Relaxed surfaces of V6SiC4 (Cmcm)

Miller indices refer to the conventional cell with roughly a = 3.0 Å, b = 9.9 Å, c = 15.3 Å. A slab's termination, or an adsorbate's site, needn't be the most stable one. Unless it was free, the lattice is the bulk crystal's, which may come from another functional.

A (130) slab (32 C, 8 Si and 48 V atoms), relaxed in RPBE:
88
Lattice="6.7038 0 0 0 15.4151 0 0 0 23.482" pbc="T T F"
Si 1.172 11.561 7.122
V 5.927 10.031 7.696
V 3.589 11.561 7.689
V 5.927 13.092 7.696
C 3.986 9.581 7.754
C 3.986 13.542 7.754
C 6.688 8.321 8.171
V 2.017 8.972 8.205
V 2.017 14.15 8.205
C 6.688 14.802 8.171
C 2.627 0.614 8.561
C 2.627 7.093 8.561
V 4.672 7.761 8.578
V 4.672 15.362 8.578
V 0.587 1.144 8.921
C 5.329 1.937 8.877
C 5.329 5.77 8.877
V 0.587 6.563 8.921
Si 1.475 3.854 9.108
V 3.402 2.299 9.239
V 3.402 5.409 9.239
V 5.765 3.854 9.324
Si 5.851 11.561 9.536
V 1.566 11.561 9.654
V 3.926 10.057 9.847
V 3.926 13.066 9.847
C 1.961 9.613 10.089
C 1.961 13.51 10.089
V 6.669 9.013 10.299
V 6.669 14.11 10.299
C 4.662 8.314 10.477
C 4.662 14.809 10.477
V 2.63 7.724 10.695
V 2.63 15.399 10.695
C 0.6 0.61 10.798
C 0.6 7.097 10.798
V 5.288 1.249 11.042
V 5.288 6.459 11.042
C 3.303 1.911 11.186
C 3.303 5.797 11.186
V 1.355 2.383 11.435
V 1.355 5.324 11.435
V 3.731 3.854 11.554
Si 6.131 3.854 11.694
Si 3.81 11.561 11.788
V 6.21 11.561 11.928
V 1.881 10.091 12.047
V 1.881 13.032 12.047
C 6.637 9.618 12.296
C 6.637 13.504 12.296
V 4.652 8.956 12.44
V 4.652 14.167 12.44
C 2.637 8.318 12.684
C 2.637 14.805 12.684
V 0.606 0.016 12.787
V 0.606 7.691 12.787
C 5.278 0.606 13.005
C 5.278 7.101 13.005
V 3.272 1.306 13.183
V 3.272 6.402 13.183
C 1.276 1.905 13.393
C 1.276 5.803 13.393
V 6.015 2.349 13.635
V 6.015 5.358 13.635
V 1.671 3.854 13.828
Si 4.09 3.854 13.946
V 6.538 10.006 14.243
V 4.175 11.561 14.158
V 6.538 13.116 14.243
Si 1.762 11.561 14.374
V 2.65 8.852 14.561
C 4.612 9.645 14.605
C 4.612 13.478 14.605
V 2.65 14.271 14.561
V 5.269 0.053 14.904
V 5.269 7.654 14.904
C 0.609 8.322 14.921
C 0.609 14.801 14.921
C 3.253 0.614 15.311
V 1.22 1.265 15.277
V 1.22 6.443 15.277
C 3.253 7.094 15.311
C 5.955 1.874 15.728
C 5.955 5.834 15.728
V 4.014 2.323 15.786
V 6.352 3.854 15.793
V 4.014 5.385 15.786
Si 2.065 3.854 16.36

A (130) slab with H added as an adsorbate (32 C, 1 H, 8 Si and 48 V atoms), relaxed in RPBE with the first 45 atoms held:
89
Lattice="6.7038 0 0 0 15.4151 0 0 0 23.482" pbc="T T F"
Si 1.172 11.561 5.872
V 5.927 10.031 6.446
V 3.589 11.561 6.439
V 5.927 13.092 6.446
C 3.986 9.581 6.504
C 3.986 13.542 6.504
C 6.688 8.321 6.921
C 6.688 14.802 6.921
V 2.017 8.972 6.955
V 2.017 14.15 6.955
C 2.627 0.614 7.311
C 2.627 7.093 7.311
V 4.672 7.761 7.328
V 4.672 15.362 7.328
C 5.329 1.937 7.627
C 5.329 5.77 7.627
V 0.587 1.144 7.671
V 0.587 6.563 7.671
Si 1.475 3.854 7.858
V 3.402 2.299 7.989
V 3.402 5.409 7.989
V 5.765 3.854 8.074
Si 5.851 11.561 8.286
V 1.566 11.561 8.404
V 3.926 10.057 8.597
V 3.926 13.066 8.597
C 1.961 9.613 8.839
C 1.961 13.51 8.839
V 6.669 9.013 9.049
V 6.669 14.11 9.049
C 4.662 8.314 9.227
C 4.662 14.809 9.227
V 2.63 7.724 9.445
V 2.63 15.399 9.445
C 0.6 0.61 9.548
C 0.6 7.097 9.548
V 5.288 1.249 9.792
V 5.288 6.459 9.792
C 3.303 1.911 9.936
C 3.303 5.797 9.936
V 1.355 2.383 10.185
V 1.355 5.324 10.185
V 3.731 3.854 10.304
Si 6.131 3.854 10.444
Si 3.81 11.561 10.538
V 6.211 11.561 10.682
V 1.881 10.091 10.797
V 1.881 13.031 10.797
C 6.636 9.616 11.048
C 6.636 13.507 11.048
V 4.65 8.955 11.192
V 4.65 14.167 11.191
C 2.634 8.314 11.438
C 2.634 14.809 11.438
V 0.604 0.019 11.538
V 0.604 7.689 11.538
C 5.274 0.615 11.757
C 5.274 7.093 11.757
V 3.269 1.315 11.938
V 3.269 6.393 11.938
C 1.269 1.907 12.143
C 1.269 5.8 12.143
V 6.009 2.362 12.387
V 6.009 5.345 12.387
V 1.663 3.854 12.553
Si 4.072 3.853 12.681
V 4.169 11.561 12.909
V 6.534 9.999 12.997
V 6.534 13.124 12.997
Si 1.755 11.561 13.125
V 2.652 8.834 13.318
V 2.652 14.289 13.318
C 4.607 9.642 13.355
C 4.608 13.481 13.355
V 5.256 0.066 13.653
V 5.255 7.641 13.653
C 0.605 8.315 13.669
C 0.605 14.808 13.669
V 1.22 1.284 14.027
V 1.22 6.424 14.027
C 3.253 0.622 14.062
C 3.253 7.085 14.062
C 5.961 1.866 14.449
C 5.961 5.841 14.449
V 4.018 2.356 14.563
V 6.307 3.854 14.622
V 4.018 5.351 14.562
Si 1.987 3.853 15.069
H 4.703 3.853 15.563

A (130) slab with H added as an adsorbate (32 C, 1 H, 8 Si and 48 V atoms), relaxed in RPBE with the first 45 atoms held:
89
Lattice="6.7038 0 0 0 15.4151 0 0 0 23.482" pbc="T T F"
Si 1.172 11.561 5.872
V 5.927 10.031 6.446
V 3.589 11.561 6.439
V 5.927 13.092 6.446
C 3.986 9.581 6.504
C 3.986 13.542 6.504
C 6.688 8.321 6.921
C 6.688 14.802 6.921
V 2.017 8.972 6.955
V 2.017 14.15 6.955
C 2.627 0.614 7.311
C 2.627 7.093 7.311
V 4.672 7.761 7.328
V 4.672 15.362 7.328
C 5.329 1.937 7.627
C 5.329 5.77 7.627
V 0.587 1.144 7.671
V 0.587 6.563 7.671
Si 1.475 3.854 7.858
V 3.402 2.299 7.989
V 3.402 5.409 7.989
V 5.765 3.854 8.074
Si 5.851 11.561 8.286
V 1.566 11.561 8.404
V 3.926 10.057 8.597
V 3.926 13.066 8.597
C 1.961 9.613 8.839
C 1.961 13.51 8.839
V 6.669 9.013 9.049
V 6.669 14.11 9.049
C 4.662 8.314 9.227
C 4.662 14.809 9.227
V 2.63 7.724 9.445
V 2.63 15.399 9.445
C 0.6 0.61 9.548
C 0.6 7.097 9.548
V 5.288 1.249 9.792
V 5.288 6.459 9.792
C 3.303 1.911 9.936
C 3.303 5.797 9.936
V 1.355 2.383 10.185
V 1.355 5.324 10.185
V 3.731 3.854 10.304
Si 6.131 3.854 10.444
Si 3.81 11.561 10.538
V 6.209 11.561 10.671
V 1.877 10.087 10.791
V 1.877 13.036 10.791
C 6.637 9.623 11.056
C 6.637 13.5 11.056
V 4.661 8.959 11.192
V 4.661 14.164 11.192
C 2.637 8.317 11.431
C 2.637 14.806 11.431
V 0.604 0.02 11.536
V 0.604 7.688 11.536
C 5.279 0.61 11.753
C 5.279 7.098 11.753
V 3.27 1.311 11.932
V 3.27 6.396 11.932
C 1.274 1.907 12.143
C 1.274 5.801 12.143
V 6.015 2.355 12.384
V 6.015 5.353 12.384
V 1.671 3.854 12.585
Si 4.087 3.854 12.695
V 4.238 11.561 12.932
V 6.544 10.019 13.011
V 6.544 13.104 13.011
Si 1.811 11.561 13.058
V 2.655 8.849 13.303
C 4.592 9.594 13.315
C 4.592 13.529 13.315
V 2.655 14.274 13.303
V 5.271 0.059 13.647
V 5.271 7.648 13.647
C 0.605 8.32 13.677
C 0.605 14.803 13.677
H 5.898 11.561 13.794
V 1.215 1.263 14.027
V 1.215 6.445 14.027
C 3.253 0.62 14.058
C 3.253 7.087 14.058
C 5.954 1.879 14.477
V 4.011 2.325 14.539
V 6.354 3.854 14.547
V 4.011 5.383 14.539
C 5.954 5.828 14.477
Si 2.065 3.854 15.12

A (130) slab with S added as an adsorbate (32 C, 1 S, 8 Si and 48 V atoms), relaxed in RPBE with the first 45 atoms held:
89
Lattice="6.7038 0 0 0 15.4151 0 0 0 23.482" pbc="T T F"
Si 1.172 11.561 5.872
V 5.927 10.031 6.446
V 3.589 11.561 6.439
V 5.927 13.092 6.446
C 3.986 9.581 6.504
C 3.986 13.542 6.504
C 6.688 8.321 6.921
C 6.688 14.802 6.921
V 2.017 8.972 6.955
V 2.017 14.15 6.955
C 2.627 0.614 7.311
C 2.627 7.093 7.311
V 4.672 7.761 7.328
V 4.672 15.362 7.328
C 5.329 1.937 7.627
C 5.329 5.77 7.627
V 0.587 1.144 7.671
V 0.587 6.563 7.671
Si 1.475 3.854 7.858
V 3.402 2.299 7.989
V 3.402 5.409 7.989
V 5.765 3.854 8.074
Si 5.851 11.561 8.286
V 1.566 11.561 8.404
V 3.926 10.057 8.597
V 3.926 13.066 8.597
C 1.961 9.613 8.839
C 1.961 13.51 8.839
V 6.669 9.013 9.049
V 6.669 14.11 9.049
C 4.662 8.314 9.227
C 4.662 14.809 9.227
V 2.63 7.724 9.445
V 2.63 15.399 9.445
C 0.6 0.61 9.548
C 0.6 7.097 9.548
V 5.288 1.249 9.792
V 5.288 6.459 9.792
C 3.303 1.911 9.936
C 3.303 5.797 9.936
V 1.355 2.383 10.185
V 1.355 5.324 10.185
V 3.731 3.854 10.304
Si 6.131 3.854 10.444
Si 3.81 11.561 10.538
V 6.209 11.561 10.678
V 1.88 10.091 10.797
V 1.88 13.031 10.797
C 6.635 9.615 11.045
C 6.635 13.507 11.045
V 4.649 8.951 11.192
V 4.649 14.172 11.192
C 2.633 8.312 11.436
C 2.633 14.81 11.436
V 0.605 0.019 11.536
V 0.605 7.688 11.536
C 5.273 0.621 11.756
C 5.273 7.087 11.756
V 3.261 1.313 11.935
V 3.261 6.395 11.935
C 1.266 1.915 12.146
C 1.266 5.793 12.146
V 6.008 2.367 12.38
V 6.008 5.34 12.38
V 1.687 3.854 12.592
Si 4.081 3.854 12.704
V 4.164 11.561 12.906
V 6.534 10.004 12.991
V 6.534 13.118 12.991
Si 1.755 11.561 13.129
V 2.648 8.847 13.315
V 2.648 14.275 13.315
C 4.606 9.649 13.352
C 4.606 13.474 13.352
V 5.248 0.056 13.646
V 5.248 7.651 13.646
C 0.603 8.32 13.658
C 0.603 14.803 13.658
V 1.205 1.283 14.029
V 1.205 6.424 14.029
C 3.244 0.602 14.066
C 3.244 7.105 14.066
C 5.951 1.848 14.399
C 5.951 5.859 14.399
V 4.003 2.327 14.587
V 4.003 5.38 14.587
V 6.213 3.854 14.713
Si 1.905 3.854 15.078
S 4.487 3.854 16.362
